Relaxed structures from a DFT study of an adlayer of CH3O on Al-terminated Al3Ti(110)

They can include metastable forms and reference structures, such as a clean host or a free molecule. Learned potentials proposed many of the starting structures, and made any amorphous part.

A slab (Al66C14H42O14Ti18), relaxed in rev-vdW-DF2 with the first 48 atoms held:
154
Lattice="10.842 0 0 -2.7105 12.9145 0 0 0 25" pbc="T T F"
Al 1.355 2.152 6
Al 4.066 2.152 6
Al 6.776 2.152 6
Al 9.487 2.152 6
Al -1.355 6.457 6
Al 1.355 6.457 6
Al 4.066 6.457 6
Al 6.776 6.457 6
Al -1.355 10.762 6
Al 1.355 10.762 6
Al 4.066 10.762 6
Al 6.776 10.762 6
Al 0 0 7.355
Ti 2.711 0 7.355
Al 5.421 0 7.355
Ti 8.132 0 7.355
Ti 0 4.305 7.355
Al 2.71 4.305 7.355
Ti 5.421 4.305 7.355
Al 8.132 4.305 7.355
Al 0 8.61 7.355
Ti 2.711 8.61 7.355
Al 5.421 8.61 7.355
Ti 8.131 8.61 7.355
Al 1.355 2.152 8.71
Al 4.066 2.152 8.71
Al 6.776 2.152 8.71
Al 9.487 2.152 8.71
Al -1.355 6.457 8.71
Al 1.355 6.457 8.71
Al 4.066 6.457 8.71
Al 6.776 6.457 8.71
Al -1.355 10.762 8.71
Al 1.355 10.762 8.71
Al 4.066 10.762 8.71
Al 6.776 10.762 8.71
Ti 0 0 10.066
Al 2.711 0 10.066
Ti 5.421 0 10.066
Al 8.132 0 10.066
Al 0 4.305 10.066
Ti 2.71 4.305 10.066
Al 5.421 4.305 10.066
Ti 8.132 4.305 10.066
Ti 0 8.61 10.066
Al 2.711 8.61 10.066
Ti 5.421 8.61 10.066
Al 8.131 8.61 10.066
Al 1.31 2.149 11.418
Al 6.738 2.126 11.412
Al 4.023 2.168 11.396
Al 9.446 2.169 11.438
Al -1.347 6.428 11.401
Al 4.086 6.427 11.416
Al -1.336 10.799 11.412
Al 4.074 10.785 11.406
Al 1.363 6.435 11.489
Al 6.778 6.434 11.518
Al 1.354 10.785 11.538
Al 6.785 10.787 11.502
Ti 8.098 0.004 12.736
Ti 2.681 0.074 12.683
Ti -0.028 4.307 12.748
Ti 5.392 4.252 12.671
Al -0.077 8.568 12.748
Ti 2.666 8.592 12.727
Ti 8.084 8.613 12.711
Al 5.408 0.01 12.849
Al 5.341 8.62 12.759
Al 0.009 0.004 12.867
Al 2.72 4.332 12.868
Al 8.123 4.301 12.859
Al 4.094 2.183 14.15
Al 3.98 6.496 14.131
Al 9.264 6.475 14.089
Al -1.489 10.658 14.089
Al 3.817 10.75 14.098
Al 9.516 2.092 14.24
Al 1.368 2.233 14.202
Al 6.786 2.2 14.193
Al 1.476 7.14 14.672
Al 6.878 10.062 14.654
Al 6.927 7.421 14.808
Al 1.47 9.794 14.805
O 0.051 5.956 14.921
O 5.45 11.226 14.941
O 5.507 6.308 15.229
O -0.016 10.81 15.247
H 0.846 12.704 15.155
O 5.429 2.004 15.522
O 2.76 2.272 15.521
O 8.141 2.328 15.54
O 0.05 1.965 15.571
O 8.165 10.995 15.649
H 6.669 4.648 15.676
O 2.781 6.267 15.697
H -0.859 12.646 15.697
H 4.914 4.41 15.81
O 8.255 6.547 15.794
O 2.747 10.735 15.805
C 0.112 12.142 15.761
H 6.473 12.742 15.876
H 0.855 4.385 15.992
H -0.918 4.519 16.041
C 5.729 5.113 15.999
O 1.092 8.422 16.029
O 6.511 8.788 16.028
C 5.56 12.159 16.031
H 4.698 12.827 16.01
C 0.021 5.084 16.067
H 5.438 0.024 16.15
H 2.85 4.217 16.234
H 4.483 8.845 16.479
C 5.338 1.033 16.567
C 2.877 3.19 16.615
H -0.875 8.407 16.698
H 0.448 12.124 16.81
C 0.168 1.482 16.906
C 8.1 2.663 16.92
H 0.09 5.663 17
C 5.459 8.772 16.985
C 8.388 10.796 17.045
H 5.611 11.627 16.994
H 10.254 0.716 17.125
H 1.162 1.04 17.067
H 4.359 1.109 17.062
H 3.83 3.032 17.142
H 5.779 5.352 17.075
C 2.955 6.458 17.102
C 0.149 8.494 17.091
H 7.139 3.137 17.169
H 8.912 3.355 17.184
C 8.266 6.4 17.217
C 2.81 10.707 17.232
H 6.12 1.202 17.323
H 2.058 3.041 17.333
H 8.268 9.736 17.318
H -1.444 11.122 17.324
H 3.938 6.09 17.42
H 2.868 7.522 17.369
H 8.215 1.758 17.544
H 8.054 5.361 17.512
H 0.034 2.309 17.627
H 9.237 6.687 17.638
H 5.482 7.835 17.563
H 0.238 9.459 17.614
H 2.796 9.669 17.604
H 3.722 11.198 17.594
H 7.664 11.388 17.631
H 2.186 5.896 17.659
H 7.504 7.058 17.665
H 5.575 9.614 17.689
H 1.945 11.234 17.668
H 0.341 7.688 17.821

A slab (Al66C14H42O14Ti18), relaxed in rev-vdW-DF2 with the first 48 atoms held:
154
Lattice="10.842 0 0 -2.7105 12.9145 0 0 0 25" pbc="T T F"
Al 1.355 2.152 6
Al 4.066 2.152 6
Al 6.776 2.152 6
Al 9.487 2.152 6
Al -1.355 6.457 6
Al 1.355 6.457 6
Al 4.066 6.457 6
Al 6.776 6.457 6
Al -1.355 10.762 6
Al 1.355 10.762 6
Al 4.066 10.762 6
Al 6.776 10.762 6
Al 0 0 7.355
Ti 2.711 0 7.355
Al 5.421 0 7.355
Ti 8.132 0 7.355
Ti 0 4.305 7.355
Al 2.71 4.305 7.355
Ti 5.421 4.305 7.355
Al 8.132 4.305 7.355
Al 0 8.61 7.355
Ti 2.711 8.61 7.355
Al 5.421 8.61 7.355
Ti 8.131 8.61 7.355
Al 1.355 2.152 8.71
Al 4.066 2.152 8.71
Al 6.776 2.152 8.71
Al 9.487 2.152 8.71
Al -1.355 6.457 8.71
Al 1.355 6.457 8.71
Al 4.066 6.457 8.71
Al 6.776 6.457 8.71
Al -1.355 10.762 8.71
Al 1.355 10.762 8.71
Al 4.066 10.762 8.71
Al 6.776 10.762 8.71
Ti 0 0 10.066
Al 2.711 0 10.066
Ti 5.421 0 10.066
Al 8.132 0 10.066
Al 0 4.305 10.066
Ti 2.71 4.305 10.066
Al 5.421 4.305 10.066
Ti 8.132 4.305 10.066
Ti 0 8.61 10.066
Al 2.711 8.61 10.066
Ti 5.421 8.61 10.066
Al 8.131 8.61 10.066
Al 1.309 2.136 11.411
Al 6.73 2.136 11.412
Al 4.02 2.169 11.412
Al 9.441 2.169 11.412
Al -1.341 6.429 11.416
Al 4.079 6.429 11.416
Al -1.342 10.791 11.416
Al 4.079 10.791 11.416
Al 1.357 6.435 11.513
Al 6.778 6.435 11.513
Al 1.357 10.786 11.518
Al 6.777 10.786 11.518
Ti 2.675 0.048 12.687
Ti 8.096 0.049 12.686
Ti -0.035 4.26 12.686
Ti 5.386 4.261 12.687
Ti 2.669 8.609 12.724
Ti 8.09 8.609 12.724
Al -0.073 8.609 12.763
Al 5.348 8.608 12.763
Al 2.706 4.318 12.869
Al 8.127 4.318 12.869
Al 2.705 12.905 12.869
Al 8.126 12.905 12.869
Al 3.909 6.494 14.121
Al 9.332 6.496 14.121
Al -1.513 10.722 14.12
Al 3.911 10.722 14.121
Al 4.077 2.129 14.19
Al 9.498 2.129 14.19
Al 1.365 2.183 14.189
Al 6.786 2.184 14.19
Al 1.497 7.29 14.763
Al 6.917 7.286 14.761
Al 1.494 9.932 14.759
Al 6.914 9.928 14.761
O 0.032 6.24 15.159
O 5.454 6.234 15.153
O 0.029 10.979 15.157
O 5.45 10.976 15.162
O 0.014 2.03 15.533
O 5.435 2.031 15.533
O 2.724 2.278 15.532
O 8.146 2.278 15.533
H 6.388 4.448 15.592
H 0.967 4.451 15.582
H 0.968 12.768 15.576
H 6.389 12.767 15.57
O 2.781 10.864 15.747
O 8.201 10.861 15.748
O 2.784 6.358 15.753
O 8.205 6.356 15.751
H -0.751 4.521 16.006
H 4.67 4.522 16.013
C 0.182 5.086 16.001
C 5.603 5.086 16.005
C 0.18 12.137 15.995
C 5.601 12.138 15.993
H -0.752 12.704 15.994
H 4.67 12.705 15.991
O 1.174 8.612 16.063
O 6.595 8.607 16.063
H 0.097 0.099 16.295
H 5.517 0.101 16.298
H 2.807 4.206 16.301
H 8.229 4.205 16.302
C 0.04 1.135 16.648
C 5.461 1.137 16.649
C 2.75 3.168 16.65
C 8.174 3.168 16.651
H -0.811 8.612 16.671
H 4.609 8.606 16.672
H 0.445 5.387 17.029
H 5.865 5.396 17.03
H 0.439 11.84 17.025
H 5.861 11.846 17.024
C 0.202 8.615 17.099
C 5.623 8.61 17.099
H 9.967 1.248 17.25
C 2.987 6.513 17.158
C 8.41 6.512 17.155
C 2.986 10.71 17.151
C 8.405 10.708 17.153
H 0.911 1.346 17.288
H 4.547 1.252 17.252
H 6.332 1.349 17.288
H 3.621 2.954 17.289
H 9.047 2.954 17.287
H 1.835 3.053 17.251
H 7.261 3.051 17.255
H 4.018 6.263 17.43
H 9.442 6.265 17.426
H -1.41 10.973 17.427
H 4.014 10.973 17.424
H 2.781 7.548 17.47
H 8.201 7.547 17.467
H 2.794 9.671 17.462
H 8.213 9.67 17.465
H 2.314 5.842 17.719
H 7.74 5.839 17.718
H 0.326 7.724 17.737
H 5.748 7.72 17.738
H 0.323 9.511 17.73
H 5.744 9.507 17.729
H 2.304 11.372 17.713
H 7.721 11.37 17.713

A slab (Al66C14H42O14Ti18), relaxed in rev-vdW-DF2 with the first 48 atoms held:
154
Lattice="10.842 0 0 -2.7105 12.9145 0 0 0 25" pbc="T T F"
Al 1.355 2.152 6
Al 4.066 2.152 6
Al 6.776 2.152 6
Al 9.487 2.152 6
Al -1.355 6.457 6
Al 1.355 6.457 6
Al 4.066 6.457 6
Al 6.776 6.457 6
Al -1.355 10.762 6
Al 1.355 10.762 6
Al 4.066 10.762 6
Al 6.776 10.762 6
Al 0 0 7.355
Ti 2.711 0 7.355
Al 5.421 0 7.355
Ti 8.132 0 7.355
Ti 0 4.305 7.355
Al 2.71 4.305 7.355
Ti 5.421 4.305 7.355
Al 8.132 4.305 7.355
Al 0 8.61 7.355
Ti 2.711 8.61 7.355
Al 5.421 8.61 7.355
Ti 8.131 8.61 7.355
Al 1.355 2.152 8.71
Al 4.066 2.152 8.71
Al 6.776 2.152 8.71
Al 9.487 2.152 8.71
Al -1.355 6.457 8.71
Al 1.355 6.457 8.71
Al 4.066 6.457 8.71
Al 6.776 6.457 8.71
Al -1.355 10.762 8.71
Al 1.355 10.762 8.71
Al 4.066 10.762 8.71
Al 6.776 10.762 8.71
Ti 0 0 10.066
Al 2.711 0 10.066
Ti 5.421 0 10.066
Al 8.132 0 10.066
Al 0 4.305 10.066
Ti 2.71 4.305 10.066
Al 5.421 4.305 10.066
Ti 8.132 4.305 10.066
Ti 0 8.61 10.066
Al 2.711 8.61 10.066
Ti 5.421 8.61 10.066
Al 8.131 8.61 10.066
Al 1.309 2.149 11.417
Al 6.737 2.126 11.412
Al 4.022 2.167 11.395
Al 9.447 2.17 11.436
Al -1.345 6.429 11.402
Al 4.087 6.427 11.416
Al -1.337 10.797 11.411
Al 4.075 10.787 11.411
Al 1.364 6.436 11.493
Al 6.778 6.433 11.521
Al 1.354 10.783 11.531
Al 6.785 10.787 11.505
Ti 8.1 0.013 12.731
Ti 2.681 0.07 12.676
Ti 5.39 4.245 12.674
Ti -0.028 4.303 12.74
Ti 2.669 8.599 12.726
Ti 8.088 8.613 12.715
Al -0.076 8.578 12.75
Al 5.346 8.625 12.762
Al 0.008 0.005 12.867
Al 2.72 4.324 12.87
Al 8.123 4.3 12.86
Al 2.699 12.909 12.853
Al 3.973 6.508 14.124
Al 9.272 6.472 14.092
Al -1.484 10.681 14.095
Al 3.837 10.743 14.115
Al 4.089 2.148 14.152
Al 9.501 2.097 14.245
Al 1.374 2.211 14.203
Al 6.792 2.182 14.196
Al 1.48 7.162 14.674
Al 6.892 10.044 14.675
Al 6.93 7.398 14.803
Al 1.47 9.812 14.803
O 0.062 5.974 14.925
O 5.463 11.198 14.979
O 5.493 6.312 15.228
O -0.006 10.839 15.245
H 0.858 12.728 15.25
O 5.432 1.985 15.519
O 2.762 2.275 15.529
O 0.042 1.957 15.558
O 8.132 2.346 15.557
H 4.926 4.365 15.651
H 6.679 4.668 15.663
O 2.783 6.288 15.7
O 8.178 10.982 15.663
O 8.244 6.489 15.791
O 2.76 10.734 15.803
C 0.123 12.145 15.827
H -0.846 12.655 15.778
H 0.899 4.346 15.874
C 5.701 5.081 15.941
H 6.503 12.733 15.867
C 0.089 5.059 16.035
O 1.082 8.438 16.027
O 6.547 8.762 16.038
C 5.591 12.154 16.048
H 4.731 12.825 16.029
H -0.862 4.516 16.053
H 5.46 0.014 16.178
H 2.881 4.224 16.233
C 5.367 1.03 16.582
C 2.899 3.198 16.617
H 4.541 8.76 16.578
H -0.9 8.443 16.654
C 0.13 1.551 16.919
C 8.059 2.78 16.911
H 0.449 12.071 16.877
H 5.66 5.252 17.031
H 0.244 5.598 16.982
C 5.539 8.73 17.041
H 5.659 11.642 17.021
H 1.106 1.084 17.117
H 4.399 1.111 17.099
H 3.854 3.032 17.137
H 7.054 3.167 17.132
H 8.788 3.577 17.119
C 2.974 6.48 17.101
C 0.118 8.485 17.071
C 8.398 10.827 17.064
H 10.185 0.826 17.17
C 8.296 6.49 17.22
C 2.849 10.679 17.228
H 6.167 1.211 17.314
H 2.083 3.063 17.343
H -1.398 11.034 17.318
H 3.998 6.215 17.389
H 2.786 7.526 17.383
H 8.157 9.802 17.388
H 8.267 1.94 17.598
H 0.015 2.422 17.59
H 7.58 5.763 17.636
H 9.296 6.223 17.579
H 8.045 7.491 17.608
H 5.625 7.805 17.634
H 0.225 9.42 17.643
H 2.793 9.638 17.583
H 3.79 11.121 17.578
H 7.763 11.531 17.628
H 2.282 5.836 17.671
H 5.654 9.589 17.722
H 2.019 11.242 17.69
H 0.268 7.639 17.764

A slab (Al66C14H42O14Ti18), relaxed in rev-vdW-DF2 with the first 48 atoms held:
154
Lattice="10.842 0 0 -2.7105 12.9145 0 0 0 25" pbc="T T F"
Al 1.355 2.152 6
Al 4.066 2.152 6
Al 6.776 2.152 6
Al 9.487 2.152 6
Al -1.355 6.457 6
Al 1.355 6.457 6
Al 4.066 6.457 6
Al 6.776 6.457 6
Al -1.355 10.762 6
Al 1.355 10.762 6
Al 4.066 10.762 6
Al 6.776 10.762 6
Al 0 0 7.355
Ti 2.711 0 7.355
Al 5.421 0 7.355
Ti 8.132 0 7.355
Ti 0 4.305 7.355
Al 2.71 4.305 7.355
Ti 5.421 4.305 7.355
Al 8.132 4.305 7.355
Al 0 8.61 7.355
Ti 2.711 8.61 7.355
Al 5.421 8.61 7.355
Ti 8.131 8.61 7.355
Al 1.355 2.152 8.71
Al 4.066 2.152 8.71
Al 6.776 2.152 8.71
Al 9.487 2.152 8.71
Al -1.355 6.457 8.71
Al 1.355 6.457 8.71
Al 4.066 6.457 8.71
Al 6.776 6.457 8.71
Al -1.355 10.762 8.71
Al 1.355 10.762 8.71
Al 4.066 10.762 8.71
Al 6.776 10.762 8.71
Ti 0 0 10.066
Al 2.711 0 10.066
Ti 5.421 0 10.066
Al 8.132 0 10.066
Al 0 4.305 10.066
Ti 2.71 4.305 10.066
Al 5.421 4.305 10.066
Ti 8.132 4.305 10.066
Ti 0 8.61 10.066
Al 2.711 8.61 10.066
Ti 5.421 8.61 10.066
Al 8.131 8.61 10.066
Al 1.308 2.15 11.418
Al 6.738 2.127 11.409
Al 4.022 2.167 11.396
Al 9.445 2.17 11.434
Al -1.346 6.429 11.41
Al 4.085 6.426 11.416
Al -1.336 10.796 11.41
Al 4.074 10.787 11.408
Al 1.362 6.436 11.498
Al 6.777 6.432 11.529
Al 1.351 10.782 11.524
Al 6.788 10.786 11.498
Ti 2.679 0.069 12.673
Ti 5.388 4.239 12.678
Ti -0.033 4.297 12.735
Ti 2.665 8.607 12.725
Ti 8.091 8.617 12.717
Ti 5.39 12.913 12.729
Al -0.075 8.584 12.758
Al 5.347 8.641 12.754
Al 0.01 0.005 12.864
Al 2.717 4.32 12.876
Al 8.121 4.302 12.861
Al 2.696 12.897 12.851
Al 3.945 6.545 14.109
Al 9.264 6.477 14.111
Al -1.464 10.703 14.096
Al 3.853 10.745 14.114
Al 4.079 2.13 14.161
Al 6.794 2.137 14.17
Al 9.49 2.087 14.223
Al 1.375 2.208 14.215
Al 1.469 7.181 14.689
Al 6.91 10.054 14.666
Al 6.917 7.414 14.805
Al 1.487 9.835 14.806
O 0.043 6.017 14.978
O 5.486 11.216 14.953
O 5.441 6.388 15.236
O 0.018 10.872 15.241
H 6.425 4.564 15.343
H 0.909 12.741 15.351
O 0.02 1.986 15.547
O 5.437 1.997 15.507
O 2.759 2.264 15.546
O 8.122 2.296 15.541
H 4.692 4.526 15.738
O 2.767 6.279 15.697
O 8.201 10.981 15.655
O 8.197 6.481 15.81
O 2.786 10.751 15.803
H -0.81 12.683 15.809
H 0.95 4.407 15.892
C 5.613 5.102 15.853
C 0.147 12.153 15.878
H 6.542 12.722 15.866
O 1.107 8.467 16.039
O 6.55 8.787 16.037
C 5.63 12.146 16.044
H -0.809 4.503 16.103
C 0.114 5.085 16.074
H 4.776 12.822 16.053
H 5.522 0.038 16.192
H 2.783 4.18 16.351
H 8.201 4.209 16.362
C 5.438 1.058 16.585
H 4.549 8.787 16.589
C 2.898 3.139 16.672
C 8.039 3.168 16.67
H -0.878 8.513 16.653
C 0.056 1.593 16.913
H 5.848 5.213 16.924
H 0.428 12.035 16.938
H 0.262 5.616 17.027
C 5.549 8.749 17.046
H 5.709 11.609 17.003
H 0.938 0.967 17.116
H 3.895 3.024 17.119
H 7.037 3.101 17.121
C 2.993 6.483 17.092
C 0.138 8.512 17.078
C 8.411 10.863 17.062
H 9.995 1.027 17.181
H 4.502 1.136 17.158
C 8.282 6.577 17.234
C 2.879 10.701 17.229
H 6.282 1.258 17.265
H -1.364 10.923 17.299
H 2.145 2.904 17.438
H 8.784 2.888 17.429
H 4.013 6.185 17.363
H 2.847 7.538 17.365
H 8.028 9.899 17.431
H 0.104 2.483 17.566
H 9.23 6.165 17.6
H 8.203 7.627 17.559
H 5.635 7.819 17.63
H 2.795 9.663 17.588
H 3.834 11.117 17.573
H 7.891 11.678 17.594
H 2.289 5.872 17.684
H 7.463 6.009 17.708
H 0.256 7.642 17.746
H 0.269 9.426 17.679
H 5.671 9.602 17.735
H 2.068 11.289 17.69

A slab (Al66C15H45O15Ti18), relaxed in rev-vdW-DF2 with the first 48 atoms held:
159
Lattice="10.842 0 0 -2.7105 12.9145 0 0 0 25" pbc="T T F"
Al 1.355 2.152 6
Al 4.066 2.152 6
Al 6.776 2.152 6
Al 9.487 2.152 6
Al -1.355 6.457 6
Al 1.355 6.457 6
Al 4.066 6.457 6
Al 6.776 6.457 6
Al -1.355 10.762 6
Al 1.355 10.762 6
Al 4.066 10.762 6
Al 6.776 10.762 6
Al 0 0 7.355
Ti 2.711 0 7.355
Al 5.421 0 7.355
Ti 8.132 0 7.355
Ti 0 4.305 7.355
Al 2.71 4.305 7.355
Ti 5.421 4.305 7.355
Al 8.132 4.305 7.355
Al 0 8.61 7.355
Ti 2.711 8.61 7.355
Al 5.421 8.61 7.355
Ti 8.131 8.61 7.355
Al 1.355 2.152 8.71
Al 4.066 2.152 8.71
Al 6.776 2.152 8.71
Al 9.487 2.152 8.71
Al -1.355 6.457 8.71
Al 1.355 6.457 8.71
Al 4.066 6.457 8.71
Al 6.776 6.457 8.71
Al -1.355 10.762 8.71
Al 1.355 10.762 8.71
Al 4.066 10.762 8.71
Al 6.776 10.762 8.71
Ti 0 0 10.066
Al 2.711 0 10.066
Ti 5.421 0 10.066
Al 8.132 0 10.066
Al 0 4.305 10.066
Ti 2.71 4.305 10.066
Al 5.421 4.305 10.066
Ti 8.132 4.305 10.066
Ti 0 8.61 10.066
Al 2.711 8.61 10.066
Ti 5.421 8.61 10.066
Al 8.131 8.61 10.066
Al 1.322 2.119 11.428
Al 4.026 2.167 11.421
Al 6.731 2.165 11.397
Al 9.454 2.165 11.382
Al 4.06 6.435 11.403
Al -1.339 10.766 11.405
Al 4.096 10.79 11.391
Al -1.344 6.416 11.455
Al 6.771 6.43 11.468
Al 1.373 6.45 11.499
Al 1.373 10.785 11.511
Al 6.778 10.754 11.55
Ti 8.109 0.081 12.627
Ti 5.36 4.328 12.746
Ti 8.137 8.494 12.749
Ti -0.015 12.895 12.728
Al 5.441 0.03 12.825
Al 2.69 4.21 12.84
Ti -0.042 4.285 12.809
Al 8.068 4.252 12.793
Al 5.358 8.548 12.753
Al -0.018 8.63 12.807
Ti 2.67 8.654 12.804
Al 8.125 12.834 12.823
Al 4.139 10.817 14.037
Al 9.484 1.999 14.132
Al 3.657 6.448 14.07
Al -1.526 10.689 14.101
Al 1.389 1.99 14.209
Al 4.057 2.027 14.22
Al 6.809 2.164 14.161
Al -1.319 6.675 14.472
O -0.214 5.19 14.597
Al 6.874 7.012 14.626
Al 1.692 10.344 14.697
O 5.355 5.923 14.833
Al 6.956 9.685 14.808
O 0.092 11.245 14.993
Al 1.591 7.781 15.145
O 5.567 10.828 15.253
O -0.008 1.725 15.487
O 5.464 2.038 15.507
O 8.177 2.241 15.507
O 2.928 11.481 15.513
H 6.833 12.461 15.468
O 2.71 2.272 15.58
H 1.448 4.582 15.647
H 5.098 12.818 15.613
O 8.128 6.121 15.742
C 0.368 4.701 15.803
O -0.17 7.42 15.794
O 8.262 10.624 15.789
H 4.4 4.428 15.879
H 6.176 4.395 15.927
O 2.702 6.521 15.909
C 5.88 12.09 15.863
H -0.063 3.731 16.048
C 5.301 5.046 15.97
O 6.477 8.317 16.012
C 0.037 12.124 16.129
H -0.904 12.681 16.084
H 0.873 12.827 16.062
H 8.925 8.394 16.318
O 1.766 9.175 16.36
H 4.442 8.321 16.479
H -0.45 9.359 16.485
H 9.001 3.805 16.609
H 0.188 5.406 16.625
C -0.865 8.359 16.614
C 8.235 3.03 16.693
C -0.093 1.413 16.872
C 5.589 1.648 16.868
H 7.277 3.52 16.873
H 5.283 5.621 16.907
C 3.228 11.411 16.907
H 6.572 1.196 17.039
C 2.708 2.599 16.96
C 5.426 8.383 16.974
H 5.942 11.966 16.956
H 4.815 0.922 17.148
H 9.815 0.882 17.086
H 0.095 11.549 17.069
H 0.748 0.782 17.185
H 1.82 3.186 17.229
H 3.596 3.188 17.222
C 8.134 6.13 17.175
H 3.735 10.472 17.154
C 8.269 10.739 17.213
H 3.879 12.238 17.197
C 2.729 6.16 17.294
H 3.093 5.136 17.425
H -0.074 2.327 17.492
H 5.499 2.524 17.536
H 9.141 5.895 17.55
H 5.481 9.334 17.529
H 2.309 11.494 17.503
H 8.033 11.763 17.535
H 2.72 1.685 17.584
H 8.446 2.398 17.572
H 7.438 5.377 17.57
H 7.831 7.113 17.562
H 7.523 10.053 17.647
H -1.594 10.47 17.634
H 1.716 6.21 17.723
H 5.53 7.559 17.701
H -0.798 8.064 17.673
C 1.663 9.108 17.782
H 3.38 6.84 17.867
H 1.191 8.171 18.102
H 2.66 9.158 18.249
H 1.056 9.937 18.183

A slab (Al66C15H45O15Ti18), relaxed in rev-vdW-DF2 with the first 48 atoms held:
159
Lattice="10.842 0 0 -2.7105 12.9145 0 0 0 25" pbc="T T F"
Al 1.355 2.152 6
Al 4.066 2.152 6
Al 6.776 2.152 6
Al 9.487 2.152 6
Al -1.355 6.457 6
Al 1.355 6.457 6
Al 4.066 6.457 6
Al 6.776 6.457 6
Al -1.355 10.762 6
Al 1.355 10.762 6
Al 4.066 10.762 6
Al 6.776 10.762 6
Al 0 0 7.355
Ti 2.711 0 7.355
Al 5.421 0 7.355
Ti 8.132 0 7.355
Ti 0 4.305 7.355
Al 2.71 4.305 7.355
Ti 5.421 4.305 7.355
Al 8.132 4.305 7.355
Al 0 8.61 7.355
Ti 2.711 8.61 7.355
Al 5.421 8.61 7.355
Ti 8.131 8.61 7.355
Al 1.355 2.152 8.71
Al 4.066 2.152 8.71
Al 6.776 2.152 8.71
Al 9.487 2.152 8.71
Al -1.355 6.457 8.71
Al 1.355 6.457 8.71
Al 4.066 6.457 8.71
Al 6.776 6.457 8.71
Al -1.355 10.762 8.71
Al 1.355 10.762 8.71
Al 4.066 10.762 8.71
Al 6.776 10.762 8.71
Ti 0 0 10.066
Al 2.711 0 10.066
Ti 5.421 0 10.066
Al 8.132 0 10.066
Al 0 4.305 10.066
Ti 2.71 4.305 10.066
Al 5.421 4.305 10.066
Ti 8.132 4.305 10.066
Ti 0 8.61 10.066
Al 2.711 8.61 10.066
Ti 5.421 8.61 10.066
Al 8.131 8.61 10.066
Al 1.327 2.115 11.43
Al 4.035 2.157 11.43
Al 6.738 2.162 11.399
Al 9.459 2.154 11.387
Al -1.348 6.424 11.445
Al 4.063 6.431 11.415
Al -1.343 10.764 11.416
Al 1.363 10.794 11.446
Al 4.084 10.794 11.411
Al 6.785 6.424 11.477
Al 1.378 6.454 11.507
Al 6.774 10.754 11.541
Ti 8.102 0.063 12.634
Ti -0.016 12.889 12.735
Al 5.433 0.016 12.829
Al 2.697 4.21 12.826
Al 8.077 4.216 12.8
Ti -0.039 4.311 12.83
Ti 5.376 4.314 12.762
Al 5.386 8.527 12.756
Ti 8.153 8.512 12.756
Al -0.004 8.634 12.771
Ti 2.7 8.608 12.774
Al 8.107 12.84 12.823
Al 9.463 1.989 14.135
Al 3.681 6.417 14.103
Al 1.528 10.616 14.136
Al -1.59 10.696 14.117
Al 4.123 10.672 14.059
Al 1.366 2.012 14.214
Al 4.052 2.041 14.242
Al 6.789 2.116 14.179
Al -1.199 6.877 14.54
O -0.224 5.303 14.576
Al 6.932 7.036 14.652
O 5.442 5.887 14.808
Al 6.941 9.688 14.843
O 0.006 11.317 14.946
O 5.521 10.794 15.276
Al 1.842 8.024 15.366
O 2.825 11.243 15.359
O -0.037 1.773 15.496
O 5.45 1.948 15.546
O 8.163 2.224 15.523
O 2.687 2.317 15.569
H 1.403 4.587 15.618
H 6.723 12.452 15.573
H 4.972 12.775 15.566
C 0.339 4.789 15.787
O 8.265 6.323 15.795
O 2.793 6.446 15.798
O 0.018 7.606 15.8
O 8.225 10.65 15.827
H 4.538 4.373 15.885
H 6.313 4.392 15.922
C 5.749 12.07 15.893
H 8.416 4.232 15.95
C 5.422 5.019 15.958
O 6.48 8.321 16.029
H 0.93 12.827 16.005
H -0.165 3.864 16.067
C 0.056 12.173 16.094
H -0.85 12.785 16.099
C 8.294 3.279 16.477
H -1.645 8.593 16.517
H 0.232 5.528 16.591
H 4.479 8.345 16.652
C -0.581 8.492 16.749
H -0.115 9.484 16.697
C -0.178 1.33 16.844
C 3.033 11.36 16.768
C 5.583 1.752 16.947
H 5.392 5.605 16.888
O 2.182 8.821 16.912
H 9.625 1.031 17.032
C 2.628 2.56 16.965
H 0.125 11.577 17.018
H 5.712 11.967 16.991
H 3.432 12.351 16.995
H 0.474 0.473 17.052
H 9.158 3.113 17.131
H 7.412 3.323 17.128
C 5.499 8.398 17.064
H 3.74 10.597 17.112
H 6.573 1.33 17.173
H 1.756 3.177 17.216
C 2.84 6.051 17.174
C 8.258 6.271 17.228
H 4.811 1.07 17.33
H 3.525 3.09 17.306
H 3.112 4.997 17.265
C 8.242 10.707 17.257
H 2.096 11.22 17.313
H 2.56 1.612 17.532
H 5.49 2.711 17.49
H 0.08 2.133 17.553
H 7.533 5.524 17.581
H 9.254 5.987 17.597
H 1.85 6.189 17.63
H 5.598 9.353 17.606
H -1.576 10.793 17.641
H 7.662 11.566 17.626
H 3.56 6.662 17.736
H 7.983 7.248 17.65
H 7.8 9.788 17.677
H 5.654 7.58 17.789
H -0.46 8.103 17.773
C 2.038 8.867 18.287
H 1.364 9.691 18.613
H 1.621 7.938 18.729
H 3.014 9.046 18.787
